Relaxed surfaces of In3Te2 (P-3m1)

Miller indices refer to the conventional cell with roughly a = 4.3 Å, c = 37.6 Å. A slab's termination, or an adsorbate's site, needn't be the most stable one. Unless it was free, the lattice is the bulk crystal's, which may come from another functional.

A (0001) slab (12 In and 8 Te atoms), relaxed in RPBE:
20
Lattice="4.3098 0 0 -2.1549 3.7324 0 0 0 49.4518" pbc="T T F"
Te 2.155 1.244 6.033
In 0 2.488 7.544
In 0 0 9.782
Te 2.155 1.244 11.723
In 0 2.488 13.653
Te 0 0 15.894
In 2.155 1.244 17.596
In 0 2.488 19.759
Te 0 0 21.752
In 2.155 1.244 23.63
In 0 2.488 25.822
Te 0 0 27.7
In 2.155 1.244 29.693
In 0 2.488 31.856
Te 0 0 33.558
In 2.155 1.244 35.798
Te 0 2.488 37.729
In 0 0 39.67
In 2.155 1.244 41.907
Te 0 2.488 43.418

A (0001) slab with CO added as an adsorbate (1 C, 36 In, 1 O and 24 Te atoms), relaxed in RPBE with the first 54 atoms held:
62
Lattice="0 7.4647 0 -6.4647 3.7324 0 0 0 49.4518" pbc="T T F"
Te -2.155 1.244 4.783
Te -4.31 4.976 4.783
Te 0 4.976 4.783
In -4.31 2.488 6.294
In 0 2.488 6.294
In -2.155 6.221 6.294
In 0 0 8.532
In -2.155 3.732 8.532
In -4.31 7.465 8.532
Te -2.155 1.244 10.473
Te -4.31 4.976 10.473
Te 0 4.976 10.473
In -4.31 2.488 12.403
In 0 2.488 12.403
In -2.155 6.221 12.403
Te 0 0 14.644
Te -2.155 3.732 14.644
Te -4.31 7.465 14.644
In -2.155 1.244 16.346
In -4.31 4.976 16.346
In 0 4.976 16.346
In -4.31 2.488 18.509
In 0 2.488 18.509
In -2.155 6.221 18.509
Te 0 0 20.502
Te -2.155 3.732 20.502
Te -4.31 7.465 20.502
In -2.155 1.244 22.38
In -4.31 4.976 22.38
In 0 4.976 22.38
In -4.31 2.488 24.572
In 0 2.488 24.572
In -2.155 6.221 24.572
Te 0 0 26.45
Te -2.155 3.732 26.45
Te -4.31 7.465 26.45
In -2.155 1.244 28.443
In -4.31 4.976 28.443
In 0 4.976 28.443
In -4.31 2.488 30.606
In 0 2.488 30.606
In -2.155 6.221 30.606
Te 0 0 32.308
Te -2.155 3.732 32.308
Te -4.31 7.465 32.308
In -2.155 1.244 34.548
In -4.31 4.976 34.548
In 0 4.976 34.548
Te -4.31 2.488 36.479
Te 0 2.488 36.479
Te -2.155 6.221 36.479
In 0 0 38.42
In -2.155 3.732 38.42
In -4.31 7.465 38.42
In -4.31 4.969 40.662
In -6.462 8.704 40.659
In -2.158 8.705 40.658
Te -0.002 2.479 42.17
Te -2.154 6.211 42.17
Te -4.31 9.943 42.174
C -4.37 5.059 46.439
O -4.313 6.18 46.641

A (0001) slab (36 In and 24 Te atoms), relaxed in RPBE with the first 54 atoms held:
60
Lattice="0 7.4647 0 -6.4647 3.7324 0 0 0 49.4518" pbc="T T F"
Te -2.155 1.244 4.783
Te -4.31 4.976 4.783
Te 0 4.976 4.783
In -4.31 2.488 6.294
In 0 2.488 6.294
In -2.155 6.221 6.294
In 0 0 8.532
In -2.155 3.732 8.532
In -4.31 7.465 8.532
Te -2.155 1.244 10.473
Te -4.31 4.976 10.473
Te 0 4.976 10.473
In -4.31 2.488 12.403
In 0 2.488 12.403
In -2.155 6.221 12.403
Te 0 0 14.644
Te -2.155 3.732 14.644
Te -4.31 7.465 14.644
In -2.155 1.244 16.346
In -4.31 4.976 16.346
In 0 4.976 16.346
In -4.31 2.488 18.509
In 0 2.488 18.509
In -2.155 6.221 18.509
Te 0 0 20.502
Te -2.155 3.732 20.502
Te -4.31 7.465 20.502
In -2.155 1.244 22.38
In -4.31 4.976 22.38
In 0 4.976 22.38
In -4.31 2.488 24.572
In 0 2.488 24.572
In -2.155 6.221 24.572
Te 0 0 26.45
Te -2.155 3.732 26.45
Te -4.31 7.465 26.45
In -2.155 1.244 28.443
In -4.31 4.976 28.443
In 0 4.976 28.443
In -4.31 2.488 30.606
In 0 2.488 30.606
In -2.155 6.221 30.606
Te 0 0 32.308
Te -2.155 3.732 32.308
Te -4.31 7.465 32.308
In -2.155 1.244 34.548
In -4.31 4.976 34.548
In 0 4.976 34.548
Te -4.31 2.488 36.479
Te 0 2.488 36.479
Te -2.155 6.221 36.479
In 0 0 38.42
In -2.155 3.732 38.42
In -4.31 7.465 38.42
In -4.31 4.969 40.662
In -6.462 8.704 40.659
In -2.158 8.705 40.658
Te -0.002 2.479 42.17
Te -2.154 6.211 42.17
Te -4.31 9.943 42.174

A (0001) slab with CO2H added as an adsorbate (1 C, 1 H, 36 In, 2 O and 24 Te atoms), relaxed in RPBE with the first 54 atoms held:
64
Lattice="0 7.4647 0 -6.4647 3.7324 0 0 0 49.4518" pbc="T T F"
Te -2.155 1.244 4.783
Te -4.31 4.976 4.783
Te 0 4.976 4.783
In -4.31 2.488 6.294
In 0 2.488 6.294
In -2.155 6.221 6.294
In 0 0 8.532
In -2.155 3.732 8.532
In -4.31 7.465 8.532
Te -2.155 1.244 10.473
Te -4.31 4.976 10.473
Te 0 4.976 10.473
In -4.31 2.488 12.403
In 0 2.488 12.403
In -2.155 6.221 12.403
Te 0 0 14.644
Te -2.155 3.732 14.644
Te -4.31 7.465 14.644
In -2.155 1.244 16.346
In -4.31 4.976 16.346
In 0 4.976 16.346
In -4.31 2.488 18.509
In 0 2.488 18.509
In -2.155 6.221 18.509
Te 0 0 20.502
Te -2.155 3.732 20.502
Te -4.31 7.465 20.502
In -2.155 1.244 22.38
In -4.31 4.976 22.38
In 0 4.976 22.38
In -4.31 2.488 24.572
In 0 2.488 24.572
In -2.155 6.221 24.572
Te 0 0 26.45
Te -2.155 3.732 26.45
Te -4.31 7.465 26.45
In -2.155 1.244 28.443
In -4.31 4.976 28.443
In 0 4.976 28.443
In -4.31 2.488 30.606
In 0 2.488 30.606
In -2.155 6.221 30.606
Te 0 0 32.308
Te -2.155 3.732 32.308
Te -4.31 7.465 32.308
In -2.155 1.244 34.548
In -4.31 4.976 34.548
In 0 4.976 34.548
Te -4.31 2.488 36.479
Te 0 2.488 36.479
Te -2.155 6.221 36.479
In 0 0 38.42
In -2.155 3.732 38.42
In -4.31 7.465 38.42
In -4.122 4.872 40.623
In -0.011 5.203 40.608
In -2.355 8.578 40.639
Te -0.009 2.51 41.978
Te -2.159 6.205 42.311
Te -4.322 9.94 42.31
H -5.643 8 44.128
C -6.453 6.26 44.278
O -5.935 7.371 44.825
O -0.416 1.596 44.895

A (0001) slab with CO2H added as an adsorbate (1 C, 1 H, 36 In, 2 O and 24 Te atoms), relaxed in RPBE with the first 54 atoms held:
64
Lattice="0 7.4647 0 -6.4647 3.7324 0 0 0 49.4518" pbc="T T F"
Te -2.155 1.244 4.783
Te -4.31 4.976 4.783
Te 0 4.976 4.783
In -4.31 2.488 6.294
In 0 2.488 6.294
In -2.155 6.221 6.294
In 0 0 8.532
In -2.155 3.732 8.532
In -4.31 7.465 8.532
Te -2.155 1.244 10.473
Te -4.31 4.976 10.473
Te 0 4.976 10.473
In -4.31 2.488 12.403
In 0 2.488 12.403
In -2.155 6.221 12.403
Te 0 0 14.644
Te -2.155 3.732 14.644
Te -4.31 7.465 14.644
In -2.155 1.244 16.346
In -4.31 4.976 16.346
In 0 4.976 16.346
In -4.31 2.488 18.509
In 0 2.488 18.509
In -2.155 6.221 18.509
Te 0 0 20.502
Te -2.155 3.732 20.502
Te -4.31 7.465 20.502
In -2.155 1.244 22.38
In -4.31 4.976 22.38
In 0 4.976 22.38
In -4.31 2.488 24.572
In 0 2.488 24.572
In -2.155 6.221 24.572
Te 0 0 26.45
Te -2.155 3.732 26.45
Te -4.31 7.465 26.45
In -2.155 1.244 28.443
In -4.31 4.976 28.443
In 0 4.976 28.443
In -4.31 2.488 30.606
In 0 2.488 30.606
In -2.155 6.221 30.606
Te 0 0 32.308
Te -2.155 3.732 32.308
Te -4.31 7.465 32.308
In -2.155 1.244 34.548
In -4.31 4.976 34.548
In 0 4.976 34.548
Te -4.31 2.488 36.479
Te 0 2.488 36.479
Te -2.155 6.221 36.479
In 0 0 38.42
In -2.155 3.732 38.42
In -4.31 7.465 38.42
In -1.775 1.44 40.734
In -0.38 5.173 40.734
Te -4.31 3.191 40.873
Te -0.238 3.026 42.711
Te -1.917 6.758 42.711
In -4.31 5.208 42.957
O -4.31 2.846 44.952
C -4.31 4.054 44.956
H -4.31 5.696 45.969
O -4.31 4.738 46.146
